Relaxed crystal structures

CdTa2O6 (Pbcn), relaxed in r2SCAN:
{"group": "Pbcn", "cell": {"a": 14.828, "b": 5.883, "c": 5.143}, "sites": [["Cd", "4c", 0, 0.188, 0.25], ["Ta", "8d", 0.1653, 0.3236, 0.7304], ["O", "8d", 0.0863, 0.1182, 0.6054], ["O", "8d", 0.104, 0.4101, 0.0476], ["O", "8d", 0.2443, 0.3673, 0.4061]]}
